Relaxed structures from a DFT study of an adatom of Ni on free-standing monolayer GaS

They can include metastable forms and reference structures, such as a clean host or a free molecule. Learned potentials proposed many of the starting structures, and made any amorphous part.

A slab (Ga72NiS72, charge +2, net moment 2 μB), relaxed in HSE06:
145
Lattice="21.5908 0 0 -10.7954 18.6982 0 0 0 21" pbc="T T F"
S 0.021 2.088 7.637
S 17.971 2.089 7.638
S -1.799 5.241 7.649
S -8.954 17.634 7.649
S 5.355 17.634 7.649
S 8.996 17.634 7.634
S 3.61 2.082 7.729
S 7.2 2.08 7.729
S 10.792 2.08 7.729
S 14.382 2.082 7.73
S 1.81 5.2 7.73
S 5.405 5.197 7.73
S 8.996 5.195 7.733
S 12.588 5.197 7.73
S 16.182 5.2 7.731
S -3.604 8.321 7.717
S 0.005 8.321 7.717
S 3.603 8.31 7.729
S 7.199 8.308 7.732
S 10.794 8.308 7.733
S 14.39 8.31 7.729
S -5.399 11.424 7.725
S -1.799 11.428 7.721
S 1.8 11.424 7.725
S 5.399 11.421 7.728
S 8.996 11.417 7.729
S 12.593 11.421 7.728
S -7.189 14.531 7.716
S -3.596 14.54 7.721
S -0.003 14.54 7.721
S 3.59 14.531 7.716
S 7.195 14.529 7.73
S 10.797 14.529 7.73
S -5.385 17.657 7.716
S -1.799 17.66 7.725
S 1.786 17.657 7.717
Ga -1.799 3.15 8.608
Ga -10.765 18.679 8.608
Ga 7.167 18.679 8.607
Ga 1.803 3.117 8.731
Ga 16.188 3.118 8.732
Ga 8.996 15.577 8.73
Ga 7.206 0.001 8.792
Ga 10.786 0.001 8.792
Ga 5.421 3.129 8.796
Ga 8.996 3.121 8.798
Ga 12.571 3.129 8.796
Ga 3.622 6.245 8.796
Ga 7.205 6.236 8.801
Ga 10.787 6.236 8.801
Ga 14.37 6.245 8.797
Ga -3.6 6.253 8.763
Ga 0.001 6.253 8.762
Ga 5.403 9.345 8.798
Ga 8.996 9.338 8.801
Ga 12.589 9.345 8.798
Ga -1.799 9.359 8.784
Ga 1.806 9.354 8.792
Ga 16.186 9.354 8.793
Ga 7.197 12.437 8.795
Ga 10.795 12.437 8.795
Ga -3.598 12.465 8.79
Ga -0.001 12.465 8.79
Ga 3.596 12.455 8.792
Ga 14.396 12.455 8.792
Ga -8.978 15.568 8.761
Ga -5.388 15.575 8.784
Ga -1.799 15.58 8.79
Ga 1.79 15.575 8.784
Ga 5.379 15.569 8.761
Ga -7.178 18.688 8.761
Ga 3.579 18.688 8.762
Ga -1.799 3.224 11.049
Ga -10.702 18.642 11.05
Ga 7.104 18.64 11.049
Ga 1.948 3.202 11.212
Ga 16.045 3.201 11.213
Ga -3.607 6.254 11.227
Ga 0.008 6.255 11.226
Ga -1.799 9.356 11.247
Ga 8.996 15.41 11.211
Ga -8.98 15.562 11.225
Ga -5.391 15.577 11.246
Ga 1.792 15.576 11.247
Ga 5.381 15.562 11.226
Ga -7.172 18.693 11.225
Ga 3.574 18.693 11.226
Ga 7.205 0 11.255
Ga 10.788 0 11.255
Ga 5.437 3.132 11.261
Ga 8.996 3.121 11.263
Ga 12.556 3.132 11.261
Ga 7.207 6.237 11.266
Ga 10.786 6.237 11.266
Ga 3.633 6.257 11.261
Ga 14.36 6.257 11.262
Ga 5.403 9.345 11.263
Ga 8.996 9.336 11.265
Ga 12.589 9.345 11.263
Ga 1.804 9.354 11.255
Ga 16.188 9.354 11.255
Ga 7.192 12.422 11.26
Ga 10.8 12.422 11.26
Ga -7.194 12.457 11.255
Ga -3.598 12.465 11.253
Ga -0.001 12.465 11.253
Ga 3.596 12.457 11.255
Ga -1.799 15.579 11.253
S -0.091 2.023 12.199
S 18.083 2.023 12.196
S 8.996 17.764 12.201
S 3.606 2.071 12.321
S 7.201 2.073 12.335
S 10.791 2.073 12.335
S 14.386 2.071 12.322
S -1.799 5.169 12.278
S 1.798 5.202 12.321
S 5.403 5.196 12.338
S 8.996 5.192 12.337
S 12.589 5.196 12.339
S 16.194 5.202 12.323
S -3.597 8.301 12.315
S -0.002 8.301 12.315
S 3.598 8.314 12.335
S 7.197 8.309 12.337
S 10.795 8.309 12.337
S 14.394 8.314 12.335
S -5.397 11.426 12.325
S -1.799 11.423 12.321
S 1.798 11.426 12.325
S 5.393 11.424 12.334
S 8.996 11.419 12.338
S 12.599 11.424 12.335
S -7.203 14.547 12.314
S -3.601 14.543 12.321
S 0.002 14.543 12.321
S 3.604 14.547 12.314
S 7.189 14.538 12.32
S 10.804 14.538 12.32
S -9.016 17.67 12.276
S -5.406 17.661 12.314
S -1.799 17.657 12.325
S 1.807 17.66 12.314
S 5.418 17.67 12.277
Ni 19.79 1.04 13.366

A slab (Ga72NiS72, charge +2, net moment 2 μB), relaxed in HSE06:
145
Lattice="21.5908 0 0 -10.7954 18.6982 0 0 0 21" pbc="T T F"
S 0 2.158 7.593
S -8.926 17.619 7.593
S 8.927 17.619 7.592
S 3.617 2.088 7.717
S 7.208 2.079 7.738
S 10.796 2.076 7.746
S 14.384 2.079 7.738
S 17.974 2.088 7.716
S -1.806 5.212 7.737
S 1.807 5.212 7.737
S 5.404 5.202 7.739
S 8.999 5.195 7.743
S 12.592 5.195 7.743
S 16.187 5.202 7.738
S 0 8.316 7.747
S 7.196 8.31 7.746
S 10.796 8.307 7.743
S 14.395 8.311 7.746
S 8.992 11.417 7.738
S 12.599 11.417 7.738
S -7.184 14.527 7.736
S -3.593 14.54 7.747
S 3.593 14.54 7.746
S 7.185 14.527 7.735
S 10.796 14.521 7.716
S -5.378 17.656 7.737
S 5.378 17.656 7.735
S -3.6 8.314 7.751
S 3.6 8.314 7.751
S -5.395 11.423 7.751
S -1.799 11.427 7.754
S 1.799 11.427 7.753
S 5.396 11.423 7.75
S 0 14.542 7.753
S -1.795 17.659 7.751
S 1.795 17.659 7.75
Ga 0 0 8.357
Ga 3.615 0.002 8.729
Ga 17.977 0.002 8.727
Ga 1.809 3.129 8.729
Ga 19.782 3.129 8.728
Ga 8.991 15.567 8.727
Ga 12.601 15.567 8.728
Ga 7.218 0.009 8.81
Ga 10.796 0.004 8.818
Ga 14.373 0.009 8.809
Ga 5.431 3.135 8.795
Ga 9.007 3.124 8.811
Ga 12.584 3.124 8.811
Ga 16.16 3.135 8.794
Ga 3.617 6.246 8.811
Ga 7.209 6.238 8.811
Ga 10.796 6.233 8.812
Ga 14.382 6.238 8.811
Ga 17.974 6.246 8.81
Ga 0 6.25 8.801
Ga 5.402 9.347 8.818
Ga 8.998 9.336 8.811
Ga 12.593 9.336 8.811
Ga 16.19 9.347 8.818
Ga -1.801 9.354 8.819
Ga 1.801 9.354 8.819
Ga 7.195 12.443 8.809
Ga 10.796 12.427 8.794
Ga 14.397 12.443 8.81
Ga -3.595 12.462 8.819
Ga 0 12.465 8.821
Ga 3.595 12.462 8.818
Ga -5.382 15.573 8.801
Ga -1.794 15.581 8.818
Ga 1.795 15.581 8.818
Ga 5.383 15.573 8.799
Ga 0 0.001 10.767
Ga 3.684 0.071 11.205
Ga 17.907 0.071 11.204
Ga 1.904 3.154 11.205
Ga 19.687 3.154 11.205
Ga 9.016 15.472 11.204
Ga 12.576 15.472 11.205
Ga 7.218 0.012 11.274
Ga 10.796 0.005 11.282
Ga 14.373 0.012 11.274
Ga 9.012 3.126 11.276
Ga 12.58 3.126 11.276
Ga 5.459 3.152 11.26
Ga 16.132 3.152 11.259
Ga 0 6.238 11.26
Ga 3.62 6.244 11.275
Ga 7.213 6.241 11.276
Ga 10.796 6.233 11.277
Ga 14.378 6.241 11.276
Ga 17.971 6.244 11.274
Ga 5.403 9.346 11.282
Ga 8.997 9.331 11.275
Ga 12.594 9.331 11.276
Ga 16.189 9.346 11.282
Ga -1.799 9.35 11.282
Ga 1.8 9.35 11.282
Ga 7.198 12.441 11.274
Ga 10.796 12.395 11.259
Ga 14.394 12.441 11.274
Ga -3.597 12.464 11.281
Ga 0 12.465 11.284
Ga 3.598 12.464 11.281
Ga -5.393 15.579 11.26
Ga -1.798 15.581 11.281
Ga 1.798 15.581 11.281
Ga 5.393 15.579 11.258
S 0 1.943 12.171
S -9.113 17.727 12.17
S 9.113 17.726 12.17
S 3.622 2.091 12.321
S 7.206 2.082 12.348
S 14.385 2.082 12.347
S 17.969 2.091 12.32
S -1.796 5.164 12.325
S 1.796 5.165 12.326
S 5.407 5.199 12.348
S 8.999 5.195 12.348
S 12.592 5.195 12.348
S 16.184 5.199 12.348
S 0 8.294 12.345
S 10.796 8.307 12.348
S 5.402 11.43 12.35
S 8.996 11.416 12.347
S 12.595 11.416 12.347
S 10.795 14.516 12.32
S -7.22 14.56 12.325
S -3.612 14.551 12.345
S 3.613 14.551 12.344
S 7.221 14.56 12.324
S -5.424 17.671 12.326
S 1.805 17.661 12.35
S 5.425 17.671 12.324
S 10.796 2.079 12.351
S -3.598 8.305 12.35
S 3.598 8.305 12.35
S 7.199 8.309 12.351
S 14.392 8.309 12.351
S -5.402 11.43 12.35
S -1.801 11.425 12.351
S 1.802 11.425 12.35
S 0 14.545 12.35
S -1.804 17.661 12.35
Ni 0 -0.001 13.408

A slab (Ga72NiS72, charge +1, net moment 1 μB), relaxed in HSE06:
145
Lattice="21.5908 0 0 -10.7954 18.6982 0 0 0 21" pbc="T T F"
S 0.003 2.133 7.614
S -8.953 17.635 7.623
S 8.95 17.63 7.614
S 3.611 2.085 7.685
S 7.204 2.079 7.703
S 10.798 2.077 7.708
S 14.391 2.078 7.705
S 17.986 2.082 7.691
S -1.803 5.205 7.701
S 1.804 5.208 7.696
S 5.402 5.199 7.701
S 9 5.195 7.704
S 12.596 5.194 7.707
S 16.192 5.196 7.706
S -3.6 8.313 7.709
S -0.001 8.315 7.705
S 3.599 8.315 7.704
S 7.197 8.31 7.703
S 10.797 8.308 7.705
S 14.395 8.309 7.708
S -5.398 11.426 7.71
S -1.801 11.429 7.71
S 1.797 11.428 7.708
S 5.394 11.424 7.704
S 8.995 11.421 7.701
S 12.597 11.421 7.704
S -7.194 14.536 7.705
S -3.599 14.543 7.708
S -0.003 14.544 7.71
S 3.593 14.542 7.705
S 7.187 14.532 7.696
S 10.796 14.53 7.686
S -5.389 17.66 7.704
S -1.798 17.66 7.709
S 1.796 17.66 7.708
S 5.386 17.658 7.7
Ga 21.586 0.003 8.486
Ga 3.608 0.008 8.734
Ga 17.982 0 8.731
Ga -1.803 3.125 8.732
Ga 1.812 3.129 8.727
Ga 8.992 15.565 8.727
Ga 12.593 15.571 8.735
Ga 7.207 0.006 8.772
Ga 10.795 0.002 8.776
Ga 14.383 0.003 8.771
Ga 5.415 3.127 8.761
Ga 9.003 3.121 8.772
Ga 12.592 3.12 8.773
Ga 16.181 3.124 8.766
Ga 0.001 6.243 8.764
Ga 3.609 6.243 8.767
Ga 7.205 6.236 8.769
Ga 10.797 6.232 8.773
Ga 14.39 6.234 8.774
Ga 17.984 6.241 8.772
Ga 5.4 9.348 8.771
Ga 8.998 9.341 8.77
Ga 12.595 9.341 8.773
Ga 16.191 9.349 8.776
Ga -1.801 9.353 8.775
Ga 1.8 9.353 8.772
Ga 10.795 12.446 8.763
Ga -3.599 12.465 8.776
Ga -0.002 12.467 8.776
Ga 3.596 12.463 8.772
Ga 7.194 12.452 8.767
Ga 14.394 12.454 8.773
Ga -5.393 15.579 8.768
Ga -1.799 15.583 8.776
Ga 1.795 15.582 8.774
Ga 5.389 15.576 8.763
Ga 21.571 0.01 10.907
Ga 3.638 0.048 11.203
Ga 7.206 0.008 11.235
Ga 10.795 0.003 11.239
Ga 14.384 0.004 11.234
Ga 17.955 0.027 11.199
Ga 1.856 3.148 11.195
Ga 5.429 3.136 11.225
Ga 9.006 3.122 11.235
Ga 12.59 3.12 11.236
Ga 16.17 3.13 11.229
Ga 19.751 3.135 11.201
Ga 0.002 6.239 11.224
Ga 3.611 6.245 11.229
Ga 7.207 6.238 11.232
Ga 10.797 6.232 11.235
Ga 14.389 6.235 11.237
Ga 17.984 6.24 11.235
Ga 5.4 9.348 11.233
Ga 8.997 9.339 11.232
Ga 12.595 9.339 11.236
Ga 16.191 9.349 11.239
Ga -1.8 9.352 11.237
Ga 1.8 9.352 11.235
Ga 7.193 12.448 11.229
Ga 10.794 12.429 11.227
Ga -3.601 12.467 11.239
Ga -0.002 12.467 11.238
Ga 3.596 12.464 11.234
Ga 14.392 12.455 11.236
Ga 8.997 15.516 11.195
Ga 12.572 15.525 11.204
Ga -5.4 15.584 11.228
Ga -1.802 15.583 11.238
Ga 1.796 15.582 11.236
Ga 5.393 15.577 11.223
S 0.02 2.029 12.202
S -9.052 17.694 12.199
S 9.045 17.666 12.201
S 3.61 2.093 12.293
S 7.202 2.082 12.303
S 10.797 2.079 12.305
S 14.394 2.078 12.304
S 17.992 2.077 12.29
S -1.795 5.182 12.291
S 1.803 5.191 12.29
S 5.403 5.2 12.299
S 8.998 5.195 12.303
S 12.595 5.194 12.305
S 16.193 5.194 12.304
S -3.598 8.309 12.305
S 0 8.305 12.3
S 3.599 8.312 12.302
S 7.198 8.31 12.302
S 10.796 8.308 12.303
S 14.394 8.309 12.306
S -5.401 11.429 12.306
S -1.802 11.428 12.305
S 1.799 11.427 12.303
S 5.397 11.426 12.302
S 8.994 11.42 12.3
S 12.593 11.421 12.304
S -3.61 14.55 12.303
S -0.002 14.545 12.304
S 3.603 14.546 12.299
S 7.201 14.541 12.289
S 10.787 14.526 12.294
S -7.214 14.553 12.293
S -5.414 17.67 12.292
S -1.803 17.662 12.306
S 1.801 17.66 12.305
S 5.41 17.662 12.29
Ni -10.793 18.694 13.386

A slab (Ga72NiS72, charge -1, net moment 1 μB), relaxed in r2SCAN+rVV10:
145
Lattice="21.4627 0 0 -10.7314 18.5873 0 0 0 21" pbc="T T F"
S 0.01 2.172 7.994
S -8.842 17.497 8.037
S 8.857 17.494 7.994
S 3.57 2.051 8.219
S 7.151 2.065 8.179
S 10.732 2.065 8.18
S 14.315 2.064 8.184
S 17.902 2.057 8.244
S -1.79 5.174 8.183
S 1.793 5.166 8.211
S 5.366 5.158 8.179
S 8.944 5.163 8.178
S 12.523 5.162 8.179
S 16.102 5.16 8.184
S -3.577 8.263 8.179
S 0.002 8.265 8.178
S 3.578 8.263 8.173
S 7.155 8.261 8.18
S 10.733 8.261 8.177
S 14.31 8.261 8.18
S -5.364 11.36 8.175
S -1.79 11.361 8.18
S 1.789 11.359 8.179
S 5.365 11.358 8.173
S 8.948 11.362 8.178
S 12.519 11.362 8.179
S -7.16 14.458 8.221
S -3.578 14.458 8.18
S -0.002 14.458 8.18
S 3.575 14.454 8.178
S 7.155 14.453 8.211
S 10.741 14.47 8.218
S -5.37 17.56 8.221
S -1.789 17.553 8.176
S 1.788 17.555 8.179
S 5.355 17.551 8.182
Ga -10.711 18.577 8.836
Ga 5.363 9.296 9.25
Ga 7.16 0.002 9.264
Ga -1.738 3.072 9.282
Ga 1.754 3.075 9.268
Ga 5.362 3.094 9.266
Ga 8.939 3.095 9.252
Ga 12.526 3.094 9.253
Ga 16.099 3.097 9.273
Ga -3.569 6.194 9.259
Ga -0.01 6.199 9.263
Ga 3.584 6.2 9.26
Ga 7.152 6.192 9.252
Ga 10.733 6.195 9.251
Ga 14.315 6.194 9.253
Ga -5.362 9.297 9.251
Ga -1.787 9.293 9.253
Ga 1.789 9.292 9.252
Ga 8.945 9.298 9.251
Ga 12.521 9.299 9.252
Ga -7.153 12.386 9.264
Ga -3.579 12.395 9.255
Ga 0 12.392 9.252
Ga 3.579 12.393 9.252
Ga 7.154 12.384 9.259
Ga 10.734 12.397 9.265
Ga -8.944 15.527 9.309
Ga -5.362 15.488 9.279
Ga -1.792 15.491 9.255
Ga 1.791 15.49 9.253
Ga 5.358 15.498 9.263
Ga 8.947 15.532 9.267
Ga -7.188 18.57 9.31
Ga -0.001 18.583 9.252
Ga 3.584 18.582 9.26
Ga 7.201 18.556 9.28
Ga 20.689 0.445 11.03
Ga 7.16 -0.002 11.695
Ga -1.737 3.071 11.746
Ga 1.737 3.066 11.732
Ga 5.354 3.088 11.699
Ga 8.937 3.095 11.69
Ga 12.523 3.094 11.69
Ga 16.096 3.099 11.705
Ga -3.571 6.2 11.695
Ga -0.008 6.202 11.7
Ga 3.582 6.204 11.691
Ga 7.151 6.192 11.689
Ga 10.732 6.196 11.687
Ga 14.314 6.196 11.69
Ga -5.362 9.298 11.687
Ga -1.787 9.295 11.691
Ga 1.79 9.294 11.69
Ga 5.362 9.296 11.687
Ga 8.945 9.299 11.689
Ga 12.52 9.3 11.689
Ga -7.15 12.388 11.695
Ga -3.578 12.394 11.694
Ga 0 12.392 11.689
Ga 3.578 12.392 11.69
Ga 7.15 12.383 11.691
Ga 10.734 12.406 11.699
Ga -5.363 15.488 11.712
Ga -1.79 15.49 11.694
Ga 1.789 15.488 11.691
Ga 5.357 15.495 11.699
Ga 8.946 15.55 11.732
Ga -0.001 18.582 11.688
Ga 3.578 18.58 11.695
Ga 7.205 18.558 11.744
Ga -8.949 15.588 11.769
Ga -7.243 18.544 11.77
S 1.8 5.186 12.746
S 7.141 14.437 12.745
S 3.572 2.068 12.763
S 7.157 2.067 12.77
S 10.729 2.065 12.759
S 14.3 2.063 12.771
S 17.878 2.07 12.764
S -1.797 5.202 12.783
S 5.369 5.164 12.767
S 8.945 5.164 12.76
S 12.52 5.164 12.761
S 16.096 5.172 12.771
S -3.58 8.272 12.764
S 0.003 8.275 12.768
S 3.581 8.27 12.767
S 7.155 8.261 12.756
S 10.732 8.259 12.76
S 14.309 8.264 12.759
S -5.359 11.352 12.769
S -1.786 11.361 12.762
S 1.788 11.36 12.761
S 5.36 11.352 12.767
S 8.944 11.356 12.767
S 12.52 11.356 12.769
S -7.143 14.432 12.757
S 3.567 14.449 12.768
S -3.565 14.45 12.775
S 0 14.455 12.762
S 10.727 14.459 12.763
S 5.33 17.544 12.783
S -5.338 17.557 12.758
S -1.779 17.553 12.769
S 1.779 17.552 12.764
S 0.026 2.164 12.961
S -8.829 17.488 13.006
S 8.875 17.486 12.959
Ni -10.695 18.571 12.999

A slab (Ga72NiS72, charge -1, net moment 1 μB), relaxed in HSE06:
145
Lattice="21.5908 0 0 -10.7954 18.6982 0 0 0 21" pbc="T T F"
S 0.006 2.181 7.96
S -8.905 17.606 8.007
S 8.913 17.602 7.966
S 7.193 2.076 8.135
S 10.795 2.077 8.135
S 14.398 2.077 8.138
S -1.802 5.204 8.134
S 5.396 5.188 8.133
S 8.997 5.193 8.132
S 12.596 5.193 8.134
S 16.196 5.192 8.138
S -3.599 8.313 8.133
S 0 8.315 8.131
S 3.598 8.313 8.126
S 7.197 8.31 8.133
S 10.796 8.31 8.132
S 14.394 8.311 8.135
S -5.397 11.429 8.132
S -1.802 11.43 8.135
S 1.798 11.428 8.132
S 5.396 11.426 8.127
S 9.001 11.43 8.133
S 12.594 11.43 8.135
S -3.602 14.545 8.138
S -0.003 14.544 8.135
S 3.596 14.541 8.132
S -1.801 17.658 8.132
S 1.797 17.659 8.133
S 5.389 17.657 8.136
S 3.591 2.06 8.179
S 18.006 2.07 8.194
S 1.802 5.198 8.16
S -7.205 14.547 8.182
S 7.197 14.539 8.162
S 10.807 14.557 8.18
S -5.406 17.664 8.183
Ga -10.782 18.694 8.812
Ga 7.201 0.002 9.213
Ga -1.754 3.091 9.229
Ga 1.765 3.098 9.213
Ga 5.394 3.111 9.213
Ga 8.992 3.113 9.198
Ga 12.599 3.112 9.199
Ga 16.194 3.116 9.218
Ga -3.589 6.23 9.203
Ga -0.012 6.234 9.205
Ga 3.602 6.237 9.203
Ga 7.193 6.229 9.197
Ga 10.796 6.232 9.196
Ga 14.4 6.231 9.199
Ga -1.799 9.349 9.198
Ga 1.799 9.348 9.196
Ga -5.395 9.353 9.198
Ga 5.394 9.352 9.194
Ga 8.997 9.354 9.197
Ga 12.595 9.355 9.199
Ga -3.601 12.469 9.203
Ga -0.001 12.466 9.198
Ga 3.6 12.467 9.197
Ga 7.196 12.46 9.204
Ga 10.798 12.471 9.214
Ga 14.394 12.461 9.213
Ga -5.395 15.58 9.232
Ga -1.804 15.583 9.203
Ga 1.8 15.582 9.198
Ga 5.391 15.592 9.208
Ga 8.997 15.62 9.217
Ga -0.002 18.694 9.198
Ga 3.606 18.692 9.204
Ga 7.244 18.673 9.231
Ga -8.997 15.622 9.268
Ga -7.234 18.678 9.267
Ga 20.857 0.427 11.051
Ga -1.754 3.098 11.711
Ga 1.754 3.089 11.699
Ga 5.388 3.107 11.67
Ga 8.99 3.114 11.66
Ga 12.597 3.113 11.66
Ga 16.191 3.118 11.674
Ga -3.592 6.238 11.664
Ga -0.01 6.239 11.667
Ga 3.602 6.241 11.659
Ga 7.192 6.229 11.658
Ga 10.795 6.233 11.657
Ga 14.398 6.233 11.66
Ga 1.8 9.35 11.658
Ga -5.394 9.353 11.658
Ga -1.798 9.35 11.66
Ga 5.393 9.352 11.656
Ga 8.997 9.355 11.658
Ga 12.594 9.356 11.66
Ga -7.191 12.461 11.669
Ga -3.599 12.467 11.666
Ga 0 12.466 11.659
Ga 3.599 12.465 11.659
Ga 7.192 12.459 11.661
Ga 10.799 12.478 11.671
Ga -5.394 15.579 11.69
Ga -1.8 15.581 11.666
Ga 1.8 15.581 11.661
Ga 5.389 15.588 11.669
Ga 8.999 15.635 11.702
Ga -3.592 18.695 11.668
Ga -0.001 18.693 11.658
Ga 3.599 18.69 11.664
Ga 7.24 18.671 11.713
Ga -8.999 15.682 11.753
Ga -7.288 18.65 11.752
S 3.594 2.083 12.727
S 7.2 2.08 12.733
S 10.793 2.077 12.721
S 14.385 2.075 12.732
S 17.984 2.084 12.725
S -1.809 5.235 12.746
S 1.808 5.218 12.708
S 5.399 5.196 12.728
S 8.997 5.195 12.722
S 12.593 5.195 12.722
S 16.191 5.204 12.732
S -3.601 8.321 12.726
S 0.002 8.324 12.728
S 3.601 8.319 12.727
S 7.196 8.311 12.717
S 10.795 8.309 12.722
S 14.393 8.313 12.721
S -5.39 11.418 12.733
S -1.796 11.427 12.725
S 1.799 11.427 12.722
S 5.392 11.419 12.728
S 8.995 11.424 12.729
S 12.595 11.422 12.733
S -7.182 14.513 12.727
S -3.583 14.535 12.741
S 0.001 14.541 12.725
S 3.588 14.535 12.729
S 7.182 14.523 12.71
S 10.791 14.543 12.729
S 5.36 17.649 12.746
S -5.366 17.662 12.726
S -1.788 17.657 12.732
S 1.79 17.657 12.726
S 0.023 2.169 12.893
S 8.927 17.592 12.898
S -8.865 17.583 12.989
Ni -10.752 18.67 13.04

A slab (Ga72NiS72, charge -2), relaxed in r2SCAN+rVV10:
145
Lattice="21.4627 0 0 -10.7314 18.5873 0 0 0 21" pbc="T T F"
S 7.161 2.069 7.948
S 5.375 5.165 7.942
S 8.962 5.163 7.945
S 16.114 5.195 7.95
S -0.01 8.249 7.936
S 3.579 8.258 7.931
S 7.166 8.261 7.929
S 10.746 8.258 7.944
S 1.774 11.348 7.92
S -1.799 11.355 7.941
S 5.369 11.362 7.921
S 8.95 11.363 7.929
S 12.525 11.365 7.94
S 3.549 14.438 7.93
S -3.589 14.461 7.949
S -0.016 14.454 7.939
S 5.288 17.519 7.85
S 9.018 17.532 7.86
S -1.793 17.558 7.95
S 17.898 2.044 8.003
S 3.571 2.075 7.963
S 10.751 2.065 7.971
S 14.343 2.059 8.026
S 1.789 5.152 7.958
S 12.548 5.155 7.977
S -3.575 8.252 7.974
S 14.315 8.26 7.964
S -5.37 11.36 7.953
S -7.162 14.468 7.955
S 7.161 14.474 7.964
S 10.731 14.467 7.984
S -8.955 17.579 8.019
S -5.372 17.562 7.951
S 1.778 17.556 7.962
S -0.024 2.068 8.089
S -1.799 5.126 8.062
Ga 7.152 0.002 9.022
Ga 5.369 3.099 9.022
Ga 8.96 3.096 9.024
Ga 0.002 6.191 9.047
Ga 3.576 6.192 9.014
Ga 7.171 6.196 9.009
Ga 10.761 6.189 9.027
Ga -5.36 9.288 9.042
Ga -1.792 9.286 9.028
Ga 1.776 9.284 9
Ga 5.372 9.298 8.996
Ga 8.957 9.299 9.005
Ga 12.534 9.299 9.023
Ga -7.157 12.399 9.025
Ga -3.583 12.391 9.02
Ga -0.008 12.386 9.005
Ga 3.566 12.382 8.995
Ga 7.159 12.402 9.005
Ga 10.735 12.394 9.022
Ga -5.376 15.498 9.028
Ga -1.796 15.492 9.019
Ga 1.777 15.495 9.018
Ga 5.338 15.512 8.998
Ga 8.94 15.55 9.047
Ga 7.155 18.461 8.965
Ga 0.006 18.582 9.038
Ga 3.582 0.016 9.051
Ga 1.79 3.103 9.08
Ga 12.558 3.088 9.068
Ga 16.14 3.142 9.149
Ga 14.347 6.188 9.074
Ga 17.866 6.19 9.11
Ga -8.944 15.502 9.059
Ga 3.61 18.579 9.081
Ga 10.68 18.569 9.128
Ga 19.608 3.054 9.192
Ga 17.289 0.251 11.249
Ga 7.176 6.201 11.444
Ga 1.786 9.3 11.436
Ga 5.377 9.304 11.431
Ga 8.957 9.303 11.442
Ga -0.011 12.383 11.442
Ga 3.562 12.376 11.429
Ga 7.16 12.405 11.438
Ga 5.326 15.484 11.438
Ga 3.593 0.015 11.481
Ga 7.152 0.001 11.458
Ga 16.244 2.496 11.491
Ga 1.829 3.126 11.514
Ga 5.385 3.105 11.459
Ga 8.96 3.097 11.46
Ga 12.556 3.091 11.503
Ga 0.017 6.232 11.473
Ga 3.59 6.208 11.451
Ga 10.767 6.192 11.463
Ga 14.397 6.167 11.516
Ga -5.361 9.29 11.482
Ga -1.795 9.29 11.465
Ga 12.537 9.306 11.457
Ga -7.158 12.403 11.464
Ga -3.584 12.393 11.457
Ga 10.733 12.405 11.452
Ga -8.951 15.517 11.493
Ga -5.376 15.498 11.467
Ga -1.8 15.489 11.457
Ga 1.762 15.476 11.458
Ga 8.912 15.6 11.495
Ga 3.541 18.545 11.528
Ga -0.014 18.576 11.475
Ga 21.357 0.001 11.58
Ga 17.825 6.155 11.555
Ga 19.615 3.06 11.652
S 7.168 2.069 12.531
S 10.718 2.059 12.542
S 5.389 5.179 12.52
S 8.954 5.17 12.525
S 12.531 5.173 12.548
S 0.021 8.303 12.539
S 3.591 8.281 12.507
S 7.163 8.27 12.51
S 10.736 8.271 12.521
S 14.298 8.291 12.54
S -5.369 11.376 12.535
S -1.793 11.367 12.525
S 1.782 11.354 12.513
S 5.366 11.36 12.504
S 8.941 11.362 12.519
S 12.516 11.372 12.532
S -0.027 14.433 12.524
S 3.54 14.407 12.51
S -7.152 14.461 12.546
S -3.586 14.457 12.53
S 7.133 14.454 12.499
S 10.719 14.451 12.513
S -1.813 17.547 12.537
S -8.896 17.578 12.543
S -5.349 17.558 12.545
S 14.242 2.008 12.623
S 0.093 2.104 12.621
S 3.63 2.081 12.563
S -1.726 5.25 12.555
S 1.825 5.209 12.556
S 16.084 5.194 12.624
S -3.567 8.295 12.554
S 5.251 17.428 12.611
S 1.697 17.497 12.575
Ni 18.99 0.726 12.709
S 9.148 17.41 12.885
S 17.954 2.521 13.15
